Relaxed structures from a DFT study of SiCl2 adsorbed on bare Ru(0001)

They can include metastable forms and reference structures, such as a clean host or a free molecule. Learned potentials proposed many of the starting structures, and made any amorphous part.

A slab (Cl2Ru64Si), relaxed in r2SCAN+rVV10 with the first 32 atoms held:
67
Lattice="10.788 0 0 -5.394 9.3427 0 0 0 27" pbc="T T F"
Ru 0 1.557 5
Ru 2.697 1.557 5
Ru 5.394 1.557 5
Ru 8.091 1.557 5
Ru -1.349 3.893 5
Ru 1.349 3.893 5
Ru 4.045 3.893 5
Ru 6.743 3.893 5
Ru -2.697 6.229 5
Ru 0 6.229 5
Ru 2.697 6.229 5
Ru 5.394 6.229 5
Ru -4.045 8.564 5
Ru -1.349 8.564 5
Ru 1.349 8.564 5
Ru 4.045 8.564 5
Ru 1.349 0.779 7.126
Ru 4.045 0.779 7.126
Ru 6.743 0.779 7.126
Ru 9.44 0.779 7.126
Ru 0 3.114 7.126
Ru 2.697 3.114 7.126
Ru 5.394 3.114 7.126
Ru 8.091 3.114 7.126
Ru -1.349 5.45 7.126
Ru 1.349 5.45 7.126
Ru 4.045 5.45 7.126
Ru 6.743 5.45 7.126
Ru -2.697 7.786 7.126
Ru 0 7.786 7.126
Ru 2.697 7.786 7.126
Ru 5.394 7.786 7.126
Ru 0.008 1.557 9.234
Ru 1.353 3.887 9.233
Ru 4.062 3.892 9.22
Ru 2.708 6.222 9.246
Ru 5.404 6.223 9.247
Ru -4.036 8.551 9.221
Ru 1.354 8.561 9.243
Ru 4.057 8.559 9.246
Ru 8.096 1.55 9.254
Ru 2.7 1.556 9.252
Ru 5.4 1.556 9.258
Ru -1.35 3.894 9.254
Ru 6.758 3.887 9.256
Ru -2.684 6.218 9.257
Ru 0.009 6.228 9.254
Ru -1.345 8.559 9.259
Ru 1.302 0.733 11.332
Ru 4.08 0.759 11.347
Ru 6.77 0.779 11.291
Ru 9.447 0.775 11.297
Ru -0.006 3.118 11.302
Ru 5.418 3.135 11.291
Ru 8.095 3.103 11.299
Ru 2.713 3.179 11.331
Ru 1.356 5.446 11.296
Ru 4.047 5.445 11.296
Ru 6.744 5.449 11.298
Ru -1.337 5.452 11.298
Ru -2.702 7.755 11.291
Ru 0.014 7.762 11.291
Ru 2.7 7.784 11.294
Ru 5.399 7.787 11.296
Si 2.22 1.833 13.178
Cl 4.05 0.779 13.852
Cl 1.384 2.315 14.994

A slab (Cl2Ru64Si), relaxed in r2SCAN+rVV10 with the first 32 atoms held:
67
Lattice="10.788 0 0 -5.394 9.3427 0 0 0 27" pbc="T T F"
Ru 0 1.557 5
Ru 2.697 1.557 5
Ru 5.394 1.557 5
Ru 8.091 1.557 5
Ru -1.349 3.893 5
Ru 1.349 3.893 5
Ru 4.045 3.893 5
Ru 6.743 3.893 5
Ru -2.697 6.229 5
Ru 0 6.229 5
Ru 2.697 6.229 5
Ru 5.394 6.229 5
Ru -4.045 8.564 5
Ru -1.349 8.564 5
Ru 1.349 8.564 5
Ru 4.045 8.564 5
Ru 1.349 0.779 7.126
Ru 4.045 0.779 7.126
Ru 6.743 0.779 7.126
Ru 9.44 0.779 7.126
Ru 0 3.114 7.126
Ru 2.697 3.114 7.126
Ru 5.394 3.114 7.126
Ru 8.091 3.114 7.126
Ru -1.349 5.45 7.126
Ru 1.349 5.45 7.126
Ru 4.045 5.45 7.126
Ru 6.743 5.45 7.126
Ru -2.697 7.786 7.126
Ru 0 7.786 7.126
Ru 2.697 7.786 7.126
Ru 5.394 7.786 7.126
Ru 2.71 1.548 9.232
Ru 5.404 1.552 9.232
Ru 1.357 3.888 9.246
Ru 6.75 3.883 9.249
Ru -2.681 6.223 9.24
Ru 0 6.217 9.24
Ru 2.706 6.22 9.247
Ru -4.041 8.557 9.244
Ru 1.356 8.569 9.236
Ru 4.057 8.562 9.249
Ru -0.007 1.555 9.251
Ru 8.111 1.558 9.258
Ru -1.348 3.883 9.255
Ru 4.061 3.893 9.252
Ru 5.399 6.227 9.254
Ru -1.343 8.563 9.257
Ru 9.413 0.743 11.298
Ru 1.336 0.786 11.301
Ru 4.075 0.831 11.333
Ru 6.761 0.786 11.297
Ru 0.009 3.115 11.312
Ru 2.701 3.102 11.313
Ru 5.405 3.108 11.294
Ru 8.077 3.113 11.294
Ru -1.349 5.439 11.295
Ru 6.751 5.45 11.297
Ru 1.354 5.486 11.291
Ru 4.056 5.46 11.293
Ru -2.764 7.736 11.342
Ru 0.079 7.736 11.338
Ru 2.691 7.785 11.294
Ru 5.396 7.77 11.3
Si -1.328 8.542 13.028
Cl 1.328 2.366 13.234
Cl -1.345 8.557 15.07

A slab (Cl2Ru64Si), relaxed in rev-vdW-DF2 with the first 32 atoms held:
67
Lattice="10.8452 0 0 -5.4226 9.3922 0 0 0 27.1431" pbc="T T F"
Ru 0 1.565 5.026
Ru 2.711 1.565 5.026
Ru 5.423 1.565 5.026
Ru 8.134 1.565 5.026
Ru -1.356 3.914 5.026
Ru 1.356 3.914 5.026
Ru 4.066 3.914 5.026
Ru 6.779 3.914 5.026
Ru -2.711 6.262 5.026
Ru 0 6.262 5.026
Ru 2.711 6.262 5.026
Ru 5.423 6.262 5.026
Ru -4.066 8.609 5.026
Ru -1.356 8.609 5.026
Ru 1.356 8.609 5.026
Ru 4.066 8.609 5.026
Ru 1.356 0.783 7.164
Ru 4.066 0.783 7.164
Ru 6.779 0.783 7.164
Ru 9.49 0.783 7.164
Ru 0 3.131 7.164
Ru 2.711 3.131 7.164
Ru 5.423 3.131 7.164
Ru 8.134 3.131 7.164
Ru -1.356 5.479 7.164
Ru 1.356 5.479 7.164
Ru 4.066 5.479 7.164
Ru 6.779 5.479 7.164
Ru -2.711 7.827 7.164
Ru 0 7.827 7.164
Ru 2.711 7.827 7.164
Ru 5.423 7.827 7.164
Ru 0.008 1.564 9.305
Ru 2.722 1.565 9.3
Ru 5.429 1.569 9.282
Ru 8.146 1.56 9.302
Ru -1.353 3.909 9.304
Ru 1.357 3.914 9.268
Ru 4.08 3.907 9.283
Ru 6.793 3.914 9.301
Ru -2.707 6.255 9.301
Ru 0.008 6.257 9.298
Ru 2.716 6.257 9.291
Ru 5.429 6.262 9.3
Ru -4.057 8.606 9.305
Ru -1.351 8.598 9.27
Ru 1.36 8.605 9.293
Ru 4.076 8.607 9.292
Ru 4.124 0.74 11.392
Ru 1.328 0.764 11.407
Ru 6.78 0.777 11.355
Ru 9.469 0.785 11.353
Ru -0.014 3.147 11.352
Ru 5.442 3.138 11.363
Ru 8.14 3.122 11.359
Ru 2.707 3.197 11.394
Ru -1.348 5.481 11.357
Ru 1.364 5.475 11.356
Ru 4.065 5.479 11.357
Ru 6.778 5.482 11.359
Ru -2.7 7.797 11.353
Ru 0.004 7.832 11.356
Ru 2.713 7.827 11.355
Ru 5.415 7.801 11.353
Si 3.239 1.865 13.258
Cl 1.38 0.799 13.906
Cl 4.062 2.339 15.098

A slab (Cl2Ru64Si), relaxed in vdW-DF2 with the first 32 atoms held:
67
Lattice="11.1785 0 0 -5.5893 9.6809 0 0 0 27.9774" pbc="T T F"
Ru 0 1.613 5.181
Ru 2.795 1.613 5.181
Ru 5.589 1.613 5.181
Ru 8.384 1.613 5.181
Ru -1.398 4.034 5.181
Ru 1.398 4.034 5.181
Ru 4.191 4.034 5.181
Ru 6.987 4.034 5.181
Ru -2.795 6.455 5.181
Ru 0 6.455 5.181
Ru 2.795 6.455 5.181
Ru 5.589 6.455 5.181
Ru -4.191 8.874 5.181
Ru -1.398 8.874 5.181
Ru 1.398 8.874 5.181
Ru 4.191 8.874 5.181
Ru 1.398 0.807 7.384
Ru 4.191 0.807 7.384
Ru 6.987 0.807 7.384
Ru 9.782 0.807 7.384
Ru 0 3.227 7.384
Ru 2.795 3.227 7.384
Ru 5.589 3.227 7.384
Ru 8.384 3.227 7.384
Ru -1.398 5.647 7.384
Ru 1.398 5.647 7.384
Ru 4.191 5.647 7.384
Ru 6.987 5.647 7.384
Ru -2.795 8.068 7.384
Ru 0 8.068 7.384
Ru 2.795 8.068 7.384
Ru 5.589 8.068 7.384
Ru 0.008 1.612 9.592
Ru 2.805 1.613 9.593
Ru 5.593 1.618 9.568
Ru 8.396 1.609 9.585
Ru -1.396 4.03 9.588
Ru 1.401 4.034 9.551
Ru 4.202 4.026 9.57
Ru 7.004 4.036 9.585
Ru -2.79 6.448 9.585
Ru 0.007 6.449 9.584
Ru 2.798 6.449 9.577
Ru 5.596 6.454 9.584
Ru -4.183 8.871 9.592
Ru -1.392 8.866 9.554
Ru 1.4 8.869 9.578
Ru 4.201 8.872 9.576
Ru 6.987 0.799 11.701
Ru 9.758 0.809 11.699
Ru -0.017 3.246 11.695
Ru 5.621 3.242 11.702
Ru 8.393 3.217 11.705
Ru -1.388 5.65 11.703
Ru 1.41 5.639 11.703
Ru 4.189 5.647 11.702
Ru 6.987 5.654 11.704
Ru -2.783 8.035 11.696
Ru 5.58 8.04 11.698
Ru 0.003 8.079 11.703
Ru 2.797 8.068 11.701
Ru 1.356 0.78 11.755
Ru 4.258 0.763 11.762
Ru 2.793 3.3 11.763
Si 3.372 1.941 13.656
Cl 1.512 0.876 14.395
Cl 4.289 2.458 15.479

A slab (Cl2Ru64Si), relaxed in rev-vdW-DF2 with the first 32 atoms held:
67
Lattice="10.8452 0 0 -5.4226 9.3922 0 0 0 27.1431" pbc="T T F"
Ru 0 1.565 5.026
Ru 2.711 1.565 5.026
Ru 5.423 1.565 5.026
Ru 8.134 1.565 5.026
Ru -1.356 3.914 5.026
Ru 1.356 3.914 5.026
Ru 4.066 3.914 5.026
Ru 6.779 3.914 5.026
Ru -2.711 6.262 5.026
Ru 0 6.262 5.026
Ru 2.711 6.262 5.026
Ru 5.423 6.262 5.026
Ru -4.066 8.609 5.026
Ru -1.356 8.609 5.026
Ru 1.356 8.609 5.026
Ru 4.066 8.609 5.026
Ru 1.356 0.783 7.164
Ru 4.066 0.783 7.164
Ru 6.779 0.783 7.164
Ru 9.49 0.783 7.164
Ru 0 3.131 7.164
Ru 2.711 3.131 7.164
Ru 5.423 3.131 7.164
Ru 8.134 3.131 7.164
Ru -1.356 5.479 7.164
Ru 1.356 5.479 7.164
Ru 4.066 5.479 7.164
Ru 6.779 5.479 7.164
Ru -2.711 7.827 7.164
Ru 0 7.827 7.164
Ru 2.711 7.827 7.164
Ru 5.423 7.827 7.164
Ru -0.008 1.564 9.298
Ru 2.723 1.558 9.281
Ru 5.431 1.562 9.28
Ru 8.152 1.566 9.304
Ru -1.356 3.906 9.303
Ru 1.363 3.911 9.294
Ru 4.08 3.914 9.3
Ru 6.784 3.905 9.297
Ru -2.697 6.256 9.288
Ru 0 6.25 9.287
Ru 2.718 6.254 9.293
Ru 5.427 6.261 9.3
Ru -4.064 8.604 9.292
Ru -1.351 8.61 9.305
Ru 1.362 8.615 9.284
Ru 4.077 8.608 9.296
Ru 9.46 0.748 11.359
Ru 1.341 0.789 11.362
Ru 4.096 0.836 11.393
Ru 6.797 0.792 11.357
Ru 0.005 3.134 11.373
Ru 2.717 3.122 11.373
Ru 5.433 3.126 11.354
Ru 8.12 3.131 11.355
Ru -1.357 5.468 11.357
Ru 1.36 5.516 11.353
Ru 4.075 5.489 11.353
Ru 6.785 5.478 11.357
Ru -2.778 7.78 11.402
Ru 0.078 7.778 11.398
Ru 2.707 7.827 11.354
Ru 5.422 7.812 11.361
Si -1.335 8.589 13.102
Cl 1.339 2.375 13.29
Cl -1.343 8.601 15.162

A slab (Cl2Ru64Si), relaxed in vdW-DF2 with the first 32 atoms held:
67
Lattice="11.1785 0 0 -5.5893 9.6809 0 0 0 27.9774" pbc="T T F"
Ru 0 1.613 5.181
Ru 2.795 1.613 5.181
Ru 5.589 1.613 5.181
Ru 8.384 1.613 5.181
Ru -1.398 4.034 5.181
Ru 1.398 4.034 5.181
Ru 4.191 4.034 5.181
Ru 6.987 4.034 5.181
Ru -2.795 6.455 5.181
Ru 0 6.455 5.181
Ru 2.795 6.455 5.181
Ru 5.589 6.455 5.181
Ru -4.191 8.874 5.181
Ru -1.398 8.874 5.181
Ru 1.398 8.874 5.181
Ru 4.191 8.874 5.181
Ru 1.398 0.807 7.384
Ru 4.191 0.807 7.384
Ru 6.987 0.807 7.384
Ru 9.782 0.807 7.384
Ru 0 3.227 7.384
Ru 2.795 3.227 7.384
Ru 5.589 3.227 7.384
Ru 8.384 3.227 7.384
Ru -1.398 5.647 7.384
Ru 1.398 5.647 7.384
Ru 4.191 5.647 7.384
Ru 6.987 5.647 7.384
Ru -2.795 8.068 7.384
Ru 0 8.068 7.384
Ru 2.795 8.068 7.384
Ru 5.589 8.068 7.384
Ru -0.011 1.613 9.584
Ru 2.808 1.605 9.568
Ru 5.598 1.609 9.563
Ru 8.404 1.615 9.588
Ru -1.396 4.024 9.591
Ru 1.404 4.031 9.58
Ru 4.204 4.032 9.59
Ru 6.993 4.024 9.582
Ru -2.779 6.45 9.573
Ru -0.001 6.444 9.572
Ru 2.802 6.447 9.579
Ru 5.594 6.454 9.586
Ru -4.188 8.869 9.583
Ru -1.392 8.874 9.595
Ru 1.402 8.88 9.569
Ru 4.202 8.873 9.58
Ru 1.376 0.809 11.703
Ru 7.013 0.821 11.7
Ru 9.749 0.767 11.703
Ru 0.001 3.234 11.719
Ru 2.808 3.218 11.72
Ru 5.599 3.215 11.701
Ru 8.368 3.228 11.701
Ru -1.399 5.628 11.701
Ru 6.997 5.649 11.704
Ru 1.4 5.691 11.698
Ru 4.2 5.658 11.7
Ru 2.786 8.067 11.701
Ru 5.592 8.051 11.709
Ru 4.225 0.873 11.754
Ru -2.876 8.009 11.766
Ru 0.092 8.011 11.763
Si -1.379 8.854 13.455
Cl 1.367 2.459 13.752
Cl -1.38 8.872 15.546
